Relaxed structures from a DFT study of a neutral Al atom on In's site in clean InP(001)-2×4 with mixed dimers

They can include metastable forms and reference structures, such as a clean host or a free molecule. Learned potentials proposed many of the starting structures, and made any amorphous part.

A slab (AlH24In81P82), relaxed in r2SCAN+rVV10 with the first 56 atoms held:
188
Lattice="16.6476 0 0 0 16.6476 0 0 0 27.5" pbc="T T F"
H 0.994 0 6
H 3.168 0 6
H 7.33 0 6
H 9.317 0 6
H 11.492 0 6
H 15.654 0 6
H 3.168 4.162 6
H 5.155 4.162 6
H 7.33 4.162 6
H 11.492 4.162 6
H 13.479 4.162 6
H 15.654 4.162 6
H 0.994 8.324 6
H 3.168 8.324 6
H 7.33 8.324 6
H 9.317 8.324 6
H 11.492 8.324 6
H 15.654 8.324 6
H 3.168 12.486 6
H 5.155 12.486 6
H 7.33 12.486 6
H 11.492 12.486 6
H 13.479 12.486 6
H 15.654 12.486 6
P 2.081 0 6.929
P 6.243 0 6.929
P 10.405 0 6.929
P 14.567 0 6.929
P 2.081 4.162 6.929
P 6.243 4.162 6.929
P 10.405 4.162 6.929
P 14.567 4.162 6.929
P 2.081 8.324 6.929
P 6.243 8.324 6.929
P 10.405 8.324 6.929
P 14.567 8.324 6.929
P 2.081 12.486 6.929
P 6.243 12.486 6.929
P 10.405 12.486 6.929
P 14.567 12.486 6.929
In 2.081 2.081 8.4
In 6.243 2.081 8.4
In 10.405 2.081 8.4
In 14.567 2.081 8.4
In 2.081 6.243 8.4
In 6.243 6.243 8.4
In 10.405 6.243 8.4
In 14.567 6.243 8.4
In 2.081 10.405 8.4
In 6.243 10.405 8.4
In 10.405 10.405 8.4
In 14.567 10.405 8.4
In 2.081 14.567 8.4
In 6.243 14.567 8.4
In 10.405 14.567 8.4
In 14.567 14.567 8.4
P 4.175 2.044 9.876
P 12.514 2.045 9.877
P 0.02 2.104 9.868
P 8.344 2.11 9.867
P 0.02 6.217 9.865
P 8.344 6.215 9.866
P 4.177 6.28 9.877
P 12.512 6.28 9.878
P 0.02 10.431 9.867
P 4.176 10.364 9.879
P 8.344 10.433 9.869
P 12.512 10.365 9.88
P 0.02 14.538 9.864
P 8.344 14.539 9.868
P 4.178 14.606 9.88
P 12.511 14.606 9.881
In 8.369 0 11.313
In 4.185 4.161 11.309
In 12.554 4.162 11.31
In 0.045 8.322 11.314
In 8.369 8.322 11.313
In 4.183 12.484 11.31
In 12.556 12.485 11.311
In 0.045 16.642 11.314
In 4.24 0.005 11.403
In 12.595 0.006 11.403
In 0.095 4.162 11.354
In 8.418 4.164 11.364
In 4.241 8.32 11.405
In 12.594 8.321 11.404
In 0.095 12.486 11.357
In 8.418 12.488 11.366
P 6.33 0.018 12.844
P 10.456 0.019 12.799
P 2.137 4.166 12.84
P 6.286 4.16 12.759
P 10.501 4.161 12.805
P 14.65 4.167 12.796
P 2.109 8.318 12.827
P 6.331 8.316 12.845
P 10.455 8.317 12.801
P 2.136 12.49 12.844
P 6.284 12.483 12.761
P 10.502 12.484 12.807
P 14.651 12.491 12.8
P 2.109 16.634 12.827
P 14.677 8.32 12.871
P 14.676 16.636 12.87
In 2.093 2.078 14.293
In 6.337 2.123 14.286
In 10.442 2.097 14.287
In 14.686 2.105 14.293
In 2.092 6.24 14.321
In 6.312 6.205 14.273
In 10.467 6.232 14.274
In 14.687 6.215 14.32
In 2.089 10.406 14.303
In 6.32 10.43 14.267
In 10.459 10.403 14.269
In 14.69 10.433 14.303
In 6.29 14.546 14.251
In 14.69 14.536 14.33
In 2.09 14.56 14.331
In 10.489 14.573 14.252
P 4.209 2.095 15.692
P 12.57 2.095 15.692
P 8.39 6.108 15.746
P 4.208 6.226 15.72
P 12.572 6.227 15.72
P 4.208 10.433 15.701
P 8.389 10.432 15.744
P 12.572 10.432 15.701
P 4.207 14.536 15.731
P 12.573 14.537 15.731
P 8.389 14.56 15.673
P 8.39 2.229 15.805
P 0.066 2.085 15.856
P 0.066 6.23 15.897
P 0.066 10.413 15.875
P 0.066 14.552 15.913
In 4.192 0.01 17.124
In 8.387 0.014 17.105
In 12.601 0.01 17.126
In 4.189 8.344 17.123
In 8.387 8.268 17.106
In 12.604 8.344 17.125
In 4.282 4.144 17.191
In 12.487 4.145 17.189
Al 8.392 4.202 17.182
In 4.241 12.466 17.228
In 8.393 12.538 17.225
In 12.528 12.467 17.226
In 0.063 0.021 17.383
In 0.07 4.137 17.396
In 0.064 8.333 17.385
In 0.071 12.464 17.427
P 6.295 8.264 18.531
P 10.489 8.264 18.521
P 6.297 16.576 18.533
P 10.486 16.577 18.523
P 6.463 4.211 18.576
P 10.314 4.211 18.581
P 6.34 12.535 18.723
P 10.438 12.535 18.73
P 2.212 0.064 18.837
P 14.572 0.062 18.847
P 2.236 4.097 18.845
P 14.542 4.096 18.835
P 2.212 8.375 18.838
P 14.573 8.373 18.848
P 2.218 12.423 18.892
P 14.561 12.422 18.882
In 3.266 6.242 19.78
In 13.514 6.237 19.781
In 3.241 14.584 19.822
In 13.54 14.579 19.823
In 6.504 2.043 19.965
In 10.28 2.039 19.964
In 3.494 2.074 19.966
In 13.288 2.076 19.964
In 6.489 10.33 20.028
In 10.297 10.326 20.028
In 3.47 10.377 20.016
In 13.313 10.378 20.013
In 6.084 6.237 20.22
In 10.696 6.242 20.217
In 6.053 14.616 20.301
In 10.728 14.622 20.298
In 8.39 7.423 21.312
In 8.39 15.809 21.331
P 8.392 1.698 21.656
P 8.393 9.956 21.696

A slab (AlH24In81P82), relaxed in r2SCAN+rVV10 with the first 56 atoms held:
188
Lattice="16.6476 0 0 0 16.6476 0 0 0 27.5" pbc="T T F"
H 0.994 0 6
H 3.168 0 6
H 7.33 0 6
H 9.317 0 6
H 11.492 0 6
H 15.654 0 6
H 3.168 4.162 6
H 5.155 4.162 6
H 7.33 4.162 6
H 11.492 4.162 6
H 13.479 4.162 6
H 15.654 4.162 6
H 0.994 8.324 6
H 3.168 8.324 6
H 7.33 8.324 6
H 9.317 8.324 6
H 11.492 8.324 6
H 15.654 8.324 6
H 3.168 12.486 6
H 5.155 12.486 6
H 7.33 12.486 6
H 11.492 12.486 6
H 13.479 12.486 6
H 15.654 12.486 6
P 2.081 0 6.929
P 6.243 0 6.929
P 10.405 0 6.929
P 14.567 0 6.929
P 2.081 4.162 6.929
P 6.243 4.162 6.929
P 10.405 4.162 6.929
P 14.567 4.162 6.929
P 2.081 8.324 6.929
P 6.243 8.324 6.929
P 10.405 8.324 6.929
P 14.567 8.324 6.929
P 2.081 12.486 6.929
P 6.243 12.486 6.929
P 10.405 12.486 6.929
P 14.567 12.486 6.929
In 2.081 2.081 8.4
In 6.243 2.081 8.4
In 10.405 2.081 8.4
In 14.567 2.081 8.4
In 2.081 6.243 8.4
In 6.243 6.243 8.4
In 10.405 6.243 8.4
In 14.567 6.243 8.4
In 2.081 10.405 8.4
In 6.243 10.405 8.4
In 10.405 10.405 8.4
In 14.567 10.405 8.4
In 2.081 14.567 8.4
In 6.243 14.567 8.4
In 10.405 14.567 8.4
In 14.567 14.567 8.4
P 4.174 2.046 9.876
P 12.514 2.045 9.875
P 0.023 2.11 9.874
P 8.342 2.114 9.872
P 0.021 6.215 9.866
P 8.344 6.213 9.867
P 4.176 6.278 9.875
P 12.512 6.279 9.876
P 0.021 10.429 9.87
P 4.174 10.369 9.874
P 8.344 10.436 9.868
P 12.514 10.37 9.875
P 0.022 14.534 9.871
P 8.342 14.534 9.871
P 4.176 14.602 9.878
P 12.512 14.604 9.876
In 8.365 -0.001 11.311
In 4.183 4.162 11.313
In 12.555 4.161 11.308
In 0.045 8.32 11.316
In 8.37 8.323 11.308
In 4.182 12.483 11.312
In 12.554 12.486 11.308
In 0.047 16.644 11.315
In 4.231 0.001 11.395
In 12.604 0.001 11.393
In 0.104 4.169 11.367
In 8.411 4.168 11.375
In 4.231 8.325 11.392
In 12.604 8.325 11.392
In 0.103 12.479 11.368
In 8.41 12.483 11.376
P 6.317 0.005 12.833
P 10.465 0.006 12.78
P 6.276 4.171 12.775
P 10.503 4.159 12.806
P 14.649 4.165 12.797
P 2.109 8.315 12.825
P 6.322 8.33 12.822
P 10.467 8.33 12.781
P 6.274 12.47 12.776
P 10.502 12.484 12.806
P 14.647 12.492 12.798
P 2.109 16.638 12.832
P 2.148 4.182 12.862
P 14.675 8.316 12.871
P 2.147 12.474 12.861
P 14.677 16.64 12.87
In 10.494 6.249 14.249
In 10.491 14.573 14.25
In 2.093 2.083 14.3
In 6.315 2.109 14.269
In 10.462 2.078 14.265
In 14.686 2.106 14.299
In 6.272 6.238 14.266
In 14.685 6.211 14.322
In 2.117 10.385 14.324
In 6.299 10.414 14.285
In 10.461 10.403 14.266
In 14.681 10.432 14.297
In 6.282 14.542 14.254
In 14.685 14.537 14.325
In 2.093 14.558 14.329
In 2.117 6.259 14.351
P 4.207 2.118 15.709
P 8.392 2.121 15.738
P 12.571 2.099 15.703
P 8.39 6.221 15.664
P 12.573 6.215 15.733
P 12.568 10.423 15.707
P 8.389 10.45 15.734
P 4.204 14.521 15.74
P 8.388 14.55 15.668
P 12.571 14.543 15.731
P 4.218 6.336 15.796
P 4.216 10.303 15.77
P 0.065 2.091 15.864
P 0.065 6.221 15.893
P 0.062 10.424 15.854
P 0.064 14.551 15.902
In 4.191 0.013 17.13
In 12.601 0.013 17.135
Al 4.215 8.334 17.102
In 8.349 8.304 17.105
In 12.59 8.333 17.135
In 8.388 16.628 17.12
In 12.531 4.138 17.22
In 4.238 4.183 17.205
In 8.398 4.213 17.218
In 4.232 12.421 17.209
In 8.389 12.539 17.22
In 12.528 12.468 17.219
In 0.085 8.341 17.347
In 0.061 0.015 17.375
In 0.071 4.14 17.413
In 0.065 12.465 17.414
P 6.174 8.274 18.432
P 10.46 8.248 18.531
P 6.293 16.579 18.546
P 10.489 16.578 18.541
P 2.343 8.383 18.628
P 6.337 4.211 18.699
P 10.443 4.209 18.723
P 6.328 12.532 18.704
P 10.438 12.542 18.719
P 2.203 0.061 18.832
P 14.578 0.057 18.846
P 14.598 8.384 18.832
P 2.215 4.113 18.877
P 14.566 4.092 18.873
P 2.208 12.414 18.879
P 14.56 12.423 18.875
In 3.261 6.277 19.77
In 13.566 6.256 19.805
In 3.228 14.574 19.806
In 13.544 14.577 19.822
In 6.471 2.017 20.023
In 10.293 2.007 20.027
In 3.461 2.069 19.997
In 13.314 2.057 20.016
In 6.46 10.314 19.982
In 10.294 10.334 20.006
In 3.469 10.362 19.972
In 13.318 10.377 20.001
In 6.06 6.319 20.231
In 10.759 6.283 20.299
In 6.036 14.601 20.295
In 10.732 14.613 20.307
In 8.408 7.445 21.304
In 8.378 15.769 21.34
P 8.365 9.973 21.648
P 8.381 1.658 21.69

A slab (AlH24In81P82), relaxed in r2SCAN+rVV10 with the first 56 atoms held:
188
Lattice="16.6476 0 0 0 16.6476 0 0 0 27.5" pbc="T T F"
H 0.994 0 6
H 3.168 0 6
H 7.33 0 6
H 9.317 0 6
H 11.492 0 6
H 15.654 0 6
H 3.168 4.162 6
H 5.155 4.162 6
H 7.33 4.162 6
H 11.492 4.162 6
H 13.479 4.162 6
H 15.654 4.162 6
H 0.994 8.324 6
H 3.168 8.324 6
H 7.33 8.324 6
H 9.317 8.324 6
H 11.492 8.324 6
H 15.654 8.324 6
H 3.168 12.486 6
H 5.155 12.486 6
H 7.33 12.486 6
H 11.492 12.486 6
H 13.479 12.486 6
H 15.654 12.486 6
P 2.081 0 6.929
P 6.243 0 6.929
P 10.405 0 6.929
P 14.567 0 6.929
P 2.081 4.162 6.929
P 6.243 4.162 6.929
P 10.405 4.162 6.929
P 14.567 4.162 6.929
P 2.081 8.324 6.929
P 6.243 8.324 6.929
P 10.405 8.324 6.929
P 14.567 8.324 6.929
P 2.081 12.486 6.929
P 6.243 12.486 6.929
P 10.405 12.486 6.929
P 14.567 12.486 6.929
In 2.081 2.081 8.4
In 6.243 2.081 8.4
In 10.405 2.081 8.4
In 14.567 2.081 8.4
In 2.081 6.243 8.4
In 6.243 6.243 8.4
In 10.405 6.243 8.4
In 14.567 6.243 8.4
In 2.081 10.405 8.4
In 6.243 10.405 8.4
In 10.405 10.405 8.4
In 14.567 10.405 8.4
In 2.081 14.567 8.4
In 6.243 14.567 8.4
In 10.405 14.567 8.4
In 14.567 14.567 8.4
P 4.174 2.043 9.874
P 12.514 2.045 9.875
P 0.021 2.104 9.87
P 8.344 2.11 9.869
P 0.021 6.216 9.867
P 8.344 6.215 9.867
P 4.176 6.281 9.875
P 12.512 6.28 9.876
P 0.023 10.424 9.874
P 4.174 10.367 9.876
P 8.342 10.432 9.872
P 12.514 10.371 9.874
P 0.023 14.544 9.871
P 8.342 14.541 9.871
P 4.176 14.604 9.878
P 12.512 14.601 9.875
In 0.054 0.002 11.328
In 8.361 0.003 11.319
In 4.185 4.161 11.306
In 12.556 4.161 11.308
In 0.054 8.315 11.328
In 8.362 8.319 11.319
In 4.182 12.484 11.311
In 12.554 12.485 11.31
In 4.231 0.001 11.397
In 12.604 -0.001 11.39
In 0.096 4.162 11.357
In 8.42 4.164 11.366
In 4.231 8.324 11.398
In 12.604 8.327 11.391
In 0.095 12.486 11.357
In 8.414 12.488 11.368
P 2.12 0.004 12.848
P 6.311 0.017 12.844
P 10.467 0.004 12.781
P 2.14 4.165 12.84
P 6.284 4.159 12.756
P 10.505 4.16 12.804
P 14.649 4.167 12.796
P 2.119 8.3 12.848
P 6.312 8.319 12.843
P 10.467 8.333 12.782
P 2.137 12.489 12.846
P 6.279 12.483 12.767
P 10.501 12.483 12.805
P 14.648 12.491 12.798
P 14.676 8.32 12.871
P 14.675 16.636 12.871
In 10.496 6.25 14.247
In 2.12 2.099 14.325
In 6.301 2.123 14.284
In 10.465 2.078 14.262
In 14.685 2.105 14.294
In 2.118 6.217 14.35
In 6.273 6.206 14.266
In 14.687 6.215 14.321
In 2.092 10.403 14.304
In 6.313 10.427 14.272
In 10.46 10.405 14.268
In 14.683 10.434 14.302
In 6.281 14.548 14.255
In 14.683 14.534 14.328
In 2.092 14.562 14.331
In 10.49 14.571 14.251
P 8.393 2.118 15.729
P 12.573 2.101 15.702
P 8.392 6.229 15.659
P 12.576 6.223 15.73
P 4.206 10.409 15.713
P 12.568 10.431 15.707
P 8.389 10.45 15.741
P 8.388 14.543 15.67
P 12.569 14.539 15.735
P 4.203 14.559 15.742
P 4.219 2.217 15.773
P 4.219 6.107 15.796
P 0.065 2.083 15.853
P 0.067 6.231 15.893
P 0.063 10.419 15.867
P 0.062 14.546 15.904
In 12.6 0.013 17.131
In 4.185 0.056 17.122
In 4.189 8.296 17.12
In 8.389 8.304 17.114
In 12.602 8.342 17.133
In 8.385 16.627 17.112
Al 4.246 4.147 17.177
In 12.527 4.144 17.213
In 8.36 4.213 17.201
In 4.237 12.465 17.224
In 8.391 12.538 17.231
In 12.522 12.467 17.23
In 0.057 0.013 17.371
In 0.095 4.137 17.388
In 0.061 8.338 17.37
In 0.063 12.464 17.424
P 6.292 8.251 18.534
P 10.49 8.254 18.538
P 6.287 16.574 18.533
P 10.486 16.579 18.534
P 6.214 4.195 18.579
P 2.356 4.101 18.681
P 10.418 4.219 18.699
P 6.333 12.531 18.722
P 10.434 12.537 18.739
P 2.197 0.069 18.828
P 14.575 0.058 18.844
P 2.201 8.371 18.826
P 14.58 8.387 18.842
P 14.584 4.096 18.86
P 2.211 12.423 18.886
P 14.556 12.424 18.884
In 3.262 6.243 19.775
In 13.564 6.248 19.801
In 3.226 14.59 19.808
In 13.538 14.58 19.826
In 6.461 2.035 19.974
In 10.294 2.021 20.001
In 3.473 2.075 19.971
In 13.318 2.068 20.001
In 6.467 10.324 20.027
In 10.285 10.325 20.031
In 3.456 10.37 20.002
In 13.31 10.381 20.022
In 6.062 6.238 20.243
In 10.757 6.278 20.29
In 6.032 14.611 20.298
In 10.725 14.625 20.311
In 8.396 7.412 21.31
In 8.368 15.807 21.327
P 8.366 1.703 21.651
P 8.373 9.945 21.691

A slab (AlH24In81P82), relaxed in r2SCAN+rVV10 with the first 56 atoms held:
188
Lattice="16.6476 0 0 0 16.6476 0 0 0 27.5" pbc="T T F"
H 0.994 0 6
H 3.168 0 6
H 7.33 0 6
H 9.317 0 6
H 11.492 0 6
H 15.654 0 6
H 3.168 4.162 6
H 5.155 4.162 6
H 7.33 4.162 6
H 11.492 4.162 6
H 13.479 4.162 6
H 15.654 4.162 6
H 0.994 8.324 6
H 3.168 8.324 6
H 7.33 8.324 6
H 9.317 8.324 6
H 11.492 8.324 6
H 15.654 8.324 6
H 3.168 12.486 6
H 5.155 12.486 6
H 7.33 12.486 6
H 11.492 12.486 6
H 13.479 12.486 6
H 15.654 12.486 6
P 2.081 0 6.929
P 6.243 0 6.929
P 10.405 0 6.929
P 14.567 0 6.929
P 2.081 4.162 6.929
P 6.243 4.162 6.929
P 10.405 4.162 6.929
P 14.567 4.162 6.929
P 2.081 8.324 6.929
P 6.243 8.324 6.929
P 10.405 8.324 6.929
P 14.567 8.324 6.929
P 2.081 12.486 6.929
P 6.243 12.486 6.929
P 10.405 12.486 6.929
P 14.567 12.486 6.929
In 2.081 2.081 8.4
In 6.243 2.081 8.4
In 10.405 2.081 8.4
In 14.567 2.081 8.4
In 2.081 6.243 8.4
In 6.243 6.243 8.4
In 10.405 6.243 8.4
In 14.567 6.243 8.4
In 2.081 10.405 8.4
In 6.243 10.405 8.4
In 10.405 10.405 8.4
In 14.567 10.405 8.4
In 2.081 14.567 8.4
In 6.243 14.567 8.4
In 10.405 14.567 8.4
In 14.567 14.567 8.4
P 4.173 2.048 9.878
P 12.516 2.049 9.88
P 0.021 2.106 9.87
P 8.344 2.108 9.867
P 0.02 6.215 9.865
P 8.344 6.214 9.866
P 4.176 6.279 9.877
P 12.513 6.278 9.878
P 0.021 10.43 9.868
P 4.174 10.369 9.875
P 8.344 10.435 9.867
P 12.515 10.371 9.877
P 0.02 14.538 9.867
P 8.344 14.54 9.865
P 4.175 14.599 9.88
P 12.515 14.598 9.882
In 8.369 -0.001 11.313
In 4.174 4.165 11.318
In 12.565 4.165 11.32
In 0.046 8.32 11.314
In 8.369 8.323 11.309
In 4.174 12.48 11.32
In 12.566 12.481 11.322
In 0.045 16.644 11.317
In 4.231 0.001 11.396
In 12.605 0.001 11.395
In 0.095 4.163 11.359
In 8.419 4.161 11.363
In 4.23 8.325 11.395
In 12.605 8.326 11.393
In 0.095 12.485 11.36
In 8.419 12.49 11.363
P 6.321 0.006 12.83
P 10.466 0.007 12.785
P 6.284 4.154 12.757
P 10.503 4.154 12.803
P 14.66 4.18 12.816
P 2.108 8.315 12.828
P 6.32 8.331 12.827
P 10.466 8.331 12.781
P 6.284 12.488 12.758
P 10.503 12.488 12.804
P 14.661 12.476 12.818
P 2.108 16.638 12.831
P 2.128 4.179 12.859
P 14.678 8.316 12.87
P 2.127 12.475 12.861
P 14.678 16.639 12.874
In 6.289 6.217 14.242
In 10.492 6.245 14.242
In 2.089 2.082 14.301
In 6.32 2.107 14.271
In 10.46 2.08 14.272
In 14.69 2.108 14.301
In 14.709 6.231 14.348
In 2.072 6.255 14.348
In 2.07 10.386 14.325
In 6.32 10.435 14.261
In 10.461 10.408 14.261
In 14.711 10.413 14.324
In 6.29 14.546 14.254
In 14.692 14.535 14.329
In 2.09 14.559 14.329
In 10.491 14.573 14.254
P 4.208 2.099 15.702
P 8.39 2.126 15.748
P 12.573 2.098 15.702
P 4.209 6.206 15.72
P 8.391 6.216 15.66
P 12.573 6.207 15.719
P 4.209 10.438 15.691
P 12.573 10.436 15.69
P 8.391 10.454 15.736
P 4.208 14.543 15.733
P 8.39 14.546 15.677
P 12.574 14.543 15.732
P 0.066 2.109 15.871
P 0.067 10.295 15.941
P 0.067 14.532 15.908
P 0.067 6.339 15.971
In 4.191 0.014 17.134
In 12.603 0.013 17.136
In 4.163 8.337 17.093
In 8.388 8.3 17.098
In 12.631 8.337 17.093
In 8.388 16.627 17.126
In 4.235 4.137 17.219
In 12.535 4.138 17.217
In 8.394 4.22 17.233
In 4.234 12.468 17.222
In 8.394 12.537 17.233
In 12.535 12.468 17.219
Al 0.066 8.33 17.338
In 0.065 0.015 17.373
In 0.071 4.179 17.411
In 0.072 12.425 17.411
P 6.275 8.259 18.509
P 10.511 8.258 18.499
P 10.492 16.583 18.543
P 6.292 16.583 18.553
P 6.329 4.217 18.717
P 10.451 4.217 18.723
P 2.086 8.378 18.702
P 14.701 8.375 18.71
P 6.329 12.539 18.719
P 10.45 12.538 18.726
P 2.204 0.061 18.834
P 14.582 0.058 18.844
P 2.21 4.097 18.877
P 14.569 4.097 18.866
P 2.209 12.423 18.878
P 14.57 12.421 18.866
In 3.181 6.3 19.757
In 13.599 6.296 19.757
In 3.229 14.58 19.818
In 13.553 14.573 19.818
In 6.484 2.02 20.03
In 10.305 2.015 20.03
In 3.46 2.06 20.024
In 13.324 2.061 20.018
In 3.407 10.324 19.965
In 6.476 10.325 19.997
In 10.313 10.32 19.996
In 13.377 10.325 19.958
In 6.008 6.309 20.274
In 10.772 6.314 20.271
In 6.041 14.611 20.308
In 10.743 14.616 20.306
In 8.39 7.433 21.32
In 8.391 15.775 21.35
P 8.393 1.666 21.693
P 8.394 9.971 21.655

A slab (AlH24In81P82), relaxed in r2SCAN+rVV10 with the first 56 atoms held:
188
Lattice="16.6476 0 0 0 16.6476 0 0 0 27.5" pbc="T T F"
H 0.994 0 6
H 3.168 0 6
H 7.33 0 6
H 9.317 0 6
H 11.492 0 6
H 15.654 0 6
H 3.168 4.162 6
H 5.155 4.162 6
H 7.33 4.162 6
H 11.492 4.162 6
H 13.479 4.162 6
H 15.654 4.162 6
H 0.994 8.324 6
H 3.168 8.324 6
H 7.33 8.324 6
H 9.317 8.324 6
H 11.492 8.324 6
H 15.654 8.324 6
H 3.168 12.486 6
H 5.155 12.486 6
H 7.33 12.486 6
H 11.492 12.486 6
H 13.479 12.486 6
H 15.654 12.486 6
P 2.081 0 6.929
P 6.243 0 6.929
P 10.405 0 6.929
P 14.567 0 6.929
P 2.081 4.162 6.929
P 6.243 4.162 6.929
P 10.405 4.162 6.929
P 14.567 4.162 6.929
P 2.081 8.324 6.929
P 6.243 8.324 6.929
P 10.405 8.324 6.929
P 14.567 8.324 6.929
P 2.081 12.486 6.929
P 6.243 12.486 6.929
P 10.405 12.486 6.929
P 14.567 12.486 6.929
In 2.081 2.081 8.4
In 6.243 2.081 8.4
In 10.405 2.081 8.4
In 14.567 2.081 8.4
In 2.081 6.243 8.4
In 6.243 6.243 8.4
In 10.405 6.243 8.4
In 14.567 6.243 8.4
In 2.081 10.405 8.4
In 6.243 10.405 8.4
In 10.405 10.405 8.4
In 14.567 10.405 8.4
In 2.081 14.567 8.4
In 6.243 14.567 8.4
In 10.405 14.567 8.4
In 14.567 14.567 8.4
P 12.514 2.045 9.874
P 0.021 2.104 9.867
P 4.181 2.062 9.885
P 8.339 2.126 9.878
P 0.02 6.216 9.864
P 8.344 6.214 9.864
P 4.177 6.28 9.873
P 12.512 6.279 9.875
P 0.021 10.429 9.867
P 4.18 10.354 9.884
P 8.339 10.419 9.878
P 12.514 10.369 9.874
P 0.02 14.539 9.864
P 8.343 14.537 9.866
P 4.177 14.604 9.876
P 12.512 14.603 9.875
In 8.366 0.004 11.305
In 4.205 4.179 11.332
In 12.553 4.162 11.307
In 0.047 8.32 11.313
In 8.349 8.306 11.33
In 4.185 12.48 11.305
In 12.555 12.485 11.308
In 0.046 16.643 11.313
In 4.233 0.007 11.389
In 12.604 0.001 11.39
In 0.097 4.162 11.353
In 8.398 4.181 11.386
In 4.251 8.309 11.412
In 12.602 8.325 11.391
In 0.096 12.486 11.354
In 8.416 12.482 11.362
P 6.32 0.025 12.826
P 10.465 0.005 12.776
P 2.14 4.163 12.836
P 10.5 4.158 12.801
P 14.649 4.164 12.792
P 6.285 4.28 12.835
P 2.113 8.318 12.822
P 10.463 8.332 12.778
P 2.139 12.49 12.838
P 6.284 12.465 12.759
P 10.502 12.484 12.801
P 14.649 12.492 12.794
P 2.11 16.637 12.824
P 6.32 8.215 12.896
P 14.677 8.319 12.866
P 14.677 16.637 12.867
Al 6.295 6.227 14.224
In 10.45 6.249 14.24
In 6.286 14.545 14.238
In 10.491 14.572 14.244
In 2.094 2.079 14.294
In 6.318 2.144 14.253
In 10.461 2.078 14.259
In 14.686 2.105 14.292
In 2.138 6.238 14.313
In 14.688 6.213 14.314
In 2.095 10.405 14.296
In 6.318 10.393 14.252
In 10.461 10.405 14.262
In 14.686 10.433 14.294
In 14.687 14.536 14.323
In 2.09 14.561 14.323
P 4.338 6.218 15.615
P 8.265 6.223 15.563
P 4.213 2.101 15.69
P 8.388 2.123 15.727
P 12.571 2.099 15.694
P 12.555 6.218 15.706
P 4.214 10.425 15.692
P 8.386 10.444 15.729
P 12.571 10.428 15.696
P 4.208 14.54 15.724
P 8.386 14.546 15.658
P 12.572 14.542 15.725
P 0.065 2.089 15.856
P 0.089 6.225 15.875
P 0.066 10.419 15.857
P 0.065 14.549 15.901
In 4.193 0.014 17.12
In 12.6 0.013 17.126
In 4.229 8.308 17.077
In 8.364 8.277 17.071
In 12.598 8.332 17.113
In 8.383 16.627 17.107
In 12.528 4.147 17.198
In 4.274 4.171 17.164
In 8.371 4.24 17.171
In 4.242 12.464 17.213
In 8.388 12.536 17.212
In 12.528 12.468 17.213
In 0.061 0.015 17.371
In 0.074 4.146 17.395
In 0.068 8.332 17.352
In 0.07 12.462 17.416
P 6.299 8.247 18.538
P 10.47 8.239 18.493
P 6.293 16.578 18.538
P 10.485 16.578 18.526
P 6.342 4.218 18.697
P 10.422 4.225 18.674
P 6.337 12.536 18.71
P 10.436 12.534 18.711
P 2.205 0.062 18.824
P 14.576 0.059 18.84
P 2.243 4.116 18.82
P 2.233 8.366 18.769
P 14.582 8.375 18.82
P 14.565 4.103 18.851
P 2.217 12.42 18.877
P 14.56 12.421 18.871
In 3.245 6.257 19.8
In 13.541 6.252 19.798
In 3.234 14.582 19.81
In 13.541 14.577 19.814
In 6.48 2.019 20.008
In 10.287 2.024 19.99
In 3.47 2.074 19.974
In 13.307 2.07 19.983
In 6.484 10.332 20.013
In 10.292 10.316 19.989
In 3.471 10.363 19.977
In 13.309 10.371 19.981
In 6.049 6.278 20.298
In 10.728 6.286 20.265
In 6.044 14.608 20.297
In 10.729 14.612 20.292
In 8.393 7.445 21.331
In 8.387 15.783 21.333
P 8.39 1.673 21.672
P 8.396 9.98 21.675
